Relaxed structures from a DFT study of cyclo[CH(CH2CH3)CH2CH2CH2CH2] adsorbed on Ru(0001)

They can include metastable forms and reference structures, such as a clean host or a free molecule. Learned potentials proposed many of the starting structures, and made any amorphous part.

A slab (C7H14Ru64), relaxed in rev-vdW-DF2 with the first 32 atoms held:
85
Lattice="10.8425 0 0 -5.4212 9.3898 0 0 0 25" pbc="T T F"
Ru 0 1.565 6
Ru 2.711 1.565 6
Ru 5.421 1.565 6
Ru 8.132 1.565 6
Ru -1.355 3.912 6
Ru 1.355 3.912 6
Ru 4.066 3.912 6
Ru 6.777 3.912 6
Ru -2.711 6.26 6
Ru 0 6.26 6
Ru 2.711 6.26 6
Ru 5.421 6.26 6
Ru -4.066 8.607 6
Ru -1.355 8.607 6
Ru 1.355 8.607 6
Ru 4.066 8.607 6
Ru 1.355 0.783 8.138
Ru 4.066 0.783 8.138
Ru 6.777 0.783 8.138
Ru 9.487 0.783 8.138
Ru 0 3.13 8.138
Ru 2.711 3.13 8.138
Ru 5.421 3.13 8.138
Ru 8.132 3.13 8.138
Ru -1.355 5.477 8.138
Ru 1.355 5.477 8.138
Ru 4.066 5.477 8.138
Ru 6.777 5.477 8.138
Ru -2.711 7.825 8.138
Ru 0 7.825 8.138
Ru 2.711 7.825 8.138
Ru 5.421 7.825 8.138
Ru 0.006 1.56 10.271
Ru 2.717 1.564 10.268
Ru 5.429 1.561 10.269
Ru 8.139 1.562 10.264
Ru -1.349 3.91 10.268
Ru 1.364 3.906 10.274
Ru 4.069 3.91 10.27
Ru 6.785 3.908 10.27
Ru -2.701 6.255 10.27
Ru 0.004 6.258 10.268
Ru 2.721 6.256 10.272
Ru 5.425 6.255 10.267
Ru -4.06 8.604 10.268
Ru -1.346 8.603 10.272
Ru 1.36 8.603 10.267
Ru 4.073 8.605 10.272
Ru 1.359 0.771 12.329
Ru 4.07 0.781 12.332
Ru 6.777 0.788 12.331
Ru 9.488 0.783 12.328
Ru -0.007 3.118 12.338
Ru 2.724 3.122 12.338
Ru 5.425 3.13 12.334
Ru 8.127 3.126 12.332
Ru -1.366 5.481 12.331
Ru 1.358 5.484 12.342
Ru 4.084 5.471 12.33
Ru 6.777 5.476 12.333
Ru -2.707 7.824 12.332
Ru -0.012 7.835 12.33
Ru 2.72 7.836 12.34
Ru 5.429 7.823 12.331
H 1.355 5.635 14.385
H 0.054 3.02 14.547
H 2.778 7.764 14.692
H 2.339 3.044 14.837
H -0.945 5.131 15.068
H 0.291 7.608 15.311
C 1.152 5.652 15.51
C 0.308 3.379 15.583
C -0.122 4.843 15.75
C 2.397 7.87 15.734
C 1.84 3.349 15.785
H 3.259 5.041 15.774
C 1.084 7.117 15.909
H 2.28 8.947 15.919
C 2.25 4.789 16.137
H -0.237 2.691 16.246
H 3.192 7.483 16.389
H 2.16 2.615 16.539
H -0.476 5.034 16.779
H 0.755 7.178 16.963
H 2.241 4.945 17.232

A slab (C7H14Ru64), relaxed in rev-vdW-DF2 with the first 32 atoms held:
85
Lattice="10.8425 0 0 -5.4212 9.3898 0 0 0 25" pbc="T T F"
Ru 0 1.565 6
Ru 2.711 1.565 6
Ru 5.421 1.565 6
Ru 8.132 1.565 6
Ru -1.355 3.912 6
Ru 1.355 3.912 6
Ru 4.066 3.912 6
Ru 6.777 3.912 6
Ru -2.711 6.26 6
Ru 0 6.26 6
Ru 2.711 6.26 6
Ru 5.421 6.26 6
Ru -4.066 8.607 6
Ru -1.355 8.607 6
Ru 1.355 8.607 6
Ru 4.066 8.607 6
Ru 1.355 0.783 8.138
Ru 4.066 0.783 8.138
Ru 6.777 0.783 8.138
Ru 9.487 0.783 8.138
Ru 0 3.13 8.138
Ru 2.711 3.13 8.138
Ru 5.421 3.13 8.138
Ru 8.132 3.13 8.138
Ru -1.355 5.477 8.138
Ru 1.355 5.477 8.138
Ru 4.066 5.477 8.138
Ru 6.777 5.477 8.138
Ru -2.711 7.825 8.138
Ru 0 7.825 8.138
Ru 2.711 7.825 8.138
Ru 5.421 7.825 8.138
Ru 0.007 1.563 10.268
Ru 2.719 1.56 10.269
Ru 5.428 1.561 10.265
Ru 8.138 1.561 10.272
Ru -1.347 3.906 10.272
Ru 1.36 3.911 10.267
Ru 4.073 3.909 10.269
Ru 6.784 3.911 10.268
Ru -2.706 6.257 10.27
Ru 0.009 6.256 10.273
Ru 2.715 6.255 10.268
Ru 5.431 6.254 10.271
Ru -4.056 8.602 10.273
Ru -1.35 8.604 10.268
Ru 1.363 8.604 10.273
Ru 4.072 8.604 10.268
Ru 1.357 0.785 12.332
Ru 4.069 0.795 12.331
Ru 6.777 0.783 12.329
Ru 9.493 0.776 12.33
Ru 0.016 3.119 12.329
Ru 2.712 3.129 12.333
Ru 5.42 3.128 12.331
Ru 8.126 3.117 12.34
Ru -1.353 5.469 12.344
Ru 1.37 5.473 12.331
Ru 4.069 5.476 12.333
Ru 6.764 5.482 12.33
Ru -2.719 7.834 12.338
Ru 0.011 7.838 12.339
Ru 2.72 7.824 12.331
Ru 5.422 7.822 12.333
H -1.362 5.309 14.393
H -0.095 7.942 14.552
H 8.068 3.166 14.698
H -2.387 7.906 14.774
H 0.907 5.851 15.139
H -0.315 3.364 15.395
C -1.198 5.317 15.524
C -0.376 7.599 15.586
H -3.317 5.915 15.709
C -1.914 7.618 15.743
C 8.412 3.093 15.756
C 0.061 6.142 15.79
H 8.53 2.021 15.974
C -1.13 3.861 15.955
C -2.322 6.18 16.101
H 0.142 8.303 16.253
H 7.592 3.49 16.372
H -2.264 8.361 16.474
H 0.383 5.971 16.833
H -0.835 3.826 17.021
H -2.349 6.041 17.198

A slab (C7H14Ru64), relaxed in rev-vdW-DF2 with the first 32 atoms held:
85
Lattice="10.8425 0 0 -5.4212 9.3898 0 0 0 25" pbc="T T F"
Ru 0 1.565 6
Ru 2.711 1.565 6
Ru 5.421 1.565 6
Ru 8.132 1.565 6
Ru -1.355 3.912 6
Ru 1.355 3.912 6
Ru 4.066 3.912 6
Ru 6.777 3.912 6
Ru -2.711 6.26 6
Ru 0 6.26 6
Ru 2.711 6.26 6
Ru 5.421 6.26 6
Ru -4.066 8.607 6
Ru -1.355 8.607 6
Ru 1.355 8.607 6
Ru 4.066 8.607 6
Ru 1.355 0.783 8.138
Ru 4.066 0.783 8.138
Ru 6.777 0.783 8.138
Ru 9.487 0.783 8.138
Ru 0 3.13 8.138
Ru 2.711 3.13 8.138
Ru 5.421 3.13 8.138
Ru 8.132 3.13 8.138
Ru -1.355 5.477 8.138
Ru 1.355 5.477 8.138
Ru 4.066 5.477 8.138
Ru 6.777 5.477 8.138
Ru -2.711 7.825 8.138
Ru 0 7.825 8.138
Ru 2.711 7.825 8.138
Ru 5.421 7.825 8.138
Ru 0.01 1.559 10.27
Ru 2.715 1.563 10.268
Ru 5.432 1.561 10.272
Ru 8.136 1.56 10.267
Ru -1.35 3.909 10.268
Ru 1.365 3.908 10.272
Ru 4.072 3.908 10.268
Ru 6.784 3.91 10.272
Ru -2.704 6.255 10.27
Ru 0.006 6.258 10.268
Ru 2.718 6.256 10.269
Ru 5.428 6.256 10.265
Ru -4.059 8.605 10.269
Ru -1.347 8.602 10.275
Ru 1.359 8.605 10.27
Ru 4.074 8.603 10.27
Ru 1.346 0.786 12.331
Ru 4.068 0.791 12.343
Ru 6.796 0.777 12.329
Ru 9.488 0.781 12.333
Ru 0.004 3.129 12.332
Ru 2.7 3.139 12.33
Ru 5.431 3.141 12.34
Ru 8.14 3.128 12.33
Ru -1.352 5.463 12.328
Ru 1.361 5.475 12.332
Ru 4.066 5.482 12.332
Ru 6.778 5.478 12.329
Ru -2.718 7.814 12.338
Ru 0.014 7.817 12.339
Ru 2.716 7.825 12.333
Ru 5.418 7.821 12.333
H 4.1 0.942 14.39
H -2.588 7.694 14.562
H 5.521 3.082 14.675
H -0.289 7.724 14.719
H 1.853 0.393 15.192
H 3.084 2.876 15.446
C 3.967 0.92 15.526
H 6.09 0.316 15.641
C -2.278 8.028 15.589
C 5.209 3.142 15.745
C -0.737 8.006 15.704
C 2.715 0.095 15.817
C 3.915 2.372 15.975
H 5.1 4.21 15.979
C 5.107 0.05 16.061
H 6.049 2.735 16.328
H -2.777 7.32 16.266
H -0.365 7.255 16.415
H 2.422 0.256 16.87
H 3.655 2.394 17.05
H 5.167 0.179 17.158

A slab (C7H14Ru64), relaxed in rev-vdW-DF2 with the first 32 atoms held:
85
Lattice="10.8425 0 0 -5.4212 9.3898 0 0 0 25" pbc="T T F"
Ru 0 1.565 6
Ru 2.711 1.565 6
Ru 5.421 1.565 6
Ru 8.132 1.565 6
Ru -1.355 3.912 6
Ru 1.355 3.912 6
Ru 4.066 3.912 6
Ru 6.777 3.912 6
Ru -2.711 6.26 6
Ru 0 6.26 6
Ru 2.711 6.26 6
Ru 5.421 6.26 6
Ru -4.066 8.607 6
Ru -1.355 8.607 6
Ru 1.355 8.607 6
Ru 4.066 8.607 6
Ru 1.355 0.783 8.138
Ru 4.066 0.783 8.138
Ru 6.777 0.783 8.138
Ru 9.487 0.783 8.138
Ru 0 3.13 8.138
Ru 2.711 3.13 8.138
Ru 5.421 3.13 8.138
Ru 8.132 3.13 8.138
Ru -1.355 5.477 8.138
Ru 1.355 5.477 8.138
Ru 4.066 5.477 8.138
Ru 6.777 5.477 8.138
Ru -2.711 7.825 8.138
Ru 0 7.825 8.138
Ru 2.711 7.825 8.138
Ru 5.421 7.825 8.138
Ru 0.006 1.562 10.268
Ru 2.717 1.562 10.274
Ru 5.428 1.562 10.268
Ru 8.137 1.56 10.267
Ru -1.348 3.908 10.266
Ru 1.36 3.908 10.27
Ru 4.074 3.91 10.271
Ru 6.78 3.908 10.267
Ru -2.704 6.254 10.27
Ru 0.007 6.257 10.273
Ru 2.717 6.255 10.273
Ru 5.426 6.256 10.273
Ru -4.06 8.604 10.27
Ru -1.347 8.604 10.27
Ru 1.362 8.603 10.269
Ru 4.073 8.603 10.267
Ru 1.352 0.775 12.332
Ru 4.073 0.774 12.331
Ru 6.775 0.785 12.333
Ru 9.492 0.786 12.331
Ru -0.013 3.116 12.326
Ru 2.713 3.116 12.345
Ru 5.437 3.124 12.329
Ru 8.134 3.128 12.333
Ru -1.364 5.475 12.329
Ru 1.337 5.478 12.342
Ru 4.084 5.483 12.34
Ru 6.782 5.474 12.332
Ru -2.708 7.823 12.333
Ru -0.002 7.832 12.331
Ru 2.713 7.832 12.338
Ru 5.433 7.831 12.328
H 2.8 3.427 14.481
H 1.168 5.269 14.537
H 3.938 5.621 14.588
H 2.965 7.714 14.637
H 0.702 7.532 15.361
H 4.316 1.784 15.644
C 2.858 3.4 15.609
H 5.039 3.404 15.589
C 3.619 5.876 15.637
C 2.877 7.227 15.642
C 1.265 5.422 15.65
H 2.035 2.734 15.918
C 4.206 2.817 16.009
C 1.399 6.912 15.951
C 2.598 4.819 16.099
H 0.376 4.94 16.085
H 4.55 5.88 16.222
H 3.314 7.953 16.343
H 1.178 7.096 17.015
H 4.318 2.805 17.105
H 2.6 4.799 17.209

A slab (C7H14Ru64), relaxed in rev-vdW-DF2 with the first 32 atoms held:
85
Lattice="10.8425 0 0 -5.4212 9.3898 0 0 0 25" pbc="T T F"
Ru 0 1.565 6
Ru 2.711 1.565 6
Ru 5.421 1.565 6
Ru 8.132 1.565 6
Ru -1.355 3.912 6
Ru 1.355 3.912 6
Ru 4.066 3.912 6
Ru 6.777 3.912 6
Ru -2.711 6.26 6
Ru 0 6.26 6
Ru 2.711 6.26 6
Ru 5.421 6.26 6
Ru -4.066 8.607 6
Ru -1.355 8.607 6
Ru 1.355 8.607 6
Ru 4.066 8.607 6
Ru 1.355 0.783 8.138
Ru 4.066 0.783 8.138
Ru 6.777 0.783 8.138
Ru 9.487 0.783 8.138
Ru 0 3.13 8.138
Ru 2.711 3.13 8.138
Ru 5.421 3.13 8.138
Ru 8.132 3.13 8.138
Ru -1.355 5.477 8.138
Ru 1.355 5.477 8.138
Ru 4.066 5.477 8.138
Ru 6.777 5.477 8.138
Ru -2.711 7.825 8.138
Ru 0 7.825 8.138
Ru 2.711 7.825 8.138
Ru 5.421 7.825 8.138
Ru 0.007 1.562 10.269
Ru 2.717 1.56 10.267
Ru 5.427 1.562 10.268
Ru 8.139 1.563 10.271
Ru -1.349 3.91 10.274
Ru 1.36 3.908 10.267
Ru 4.073 3.908 10.268
Ru 6.782 3.909 10.271
Ru -2.704 6.254 10.271
Ru 0.007 6.257 10.269
Ru 2.717 6.254 10.268
Ru 5.429 6.256 10.27
Ru -4.06 8.603 10.272
Ru -1.349 8.602 10.27
Ru 1.359 8.603 10.271
Ru 4.075 8.603 10.271
Ru 1.355 0.789 12.331
Ru 4.071 0.786 12.332
Ru 6.774 0.777 12.331
Ru 9.494 0.778 12.332
Ru 0.008 3.122 12.332
Ru 2.711 3.127 12.334
Ru 5.409 3.121 12.329
Ru 8.13 3.116 12.339
Ru -1.335 5.474 12.341
Ru 1.366 5.475 12.329
Ru 4.064 5.476 12.331
Ru 6.761 5.468 12.339
Ru -2.71 7.834 12.345
Ru 0.017 7.835 12.327
Ru 2.712 7.821 12.333
Ru 5.409 7.829 12.329
H -1.169 5.695 14.54
H -2.807 7.532 14.486
H 7.893 3.239 14.633
H 6.911 5.328 14.58
H -0.691 3.434 15.364
C 7.975 3.725 15.638
C 7.225 5.073 15.631
H 5.79 7.536 15.581
C -2.872 7.554 15.614
H -4.339 9.16 15.648
C -1.267 5.54 15.653
H -2.054 8.223 15.93
C -1.392 4.049 15.952
C -4.225 8.126 16.008
H -0.382 6.027 16.09
C -2.605 6.134 16.099
H 6.291 5.063 16.21
H 7.54 2.997 16.337
H -1.174 3.865 17.017
H -4.343 8.132 17.104
H -2.611 6.15 17.21
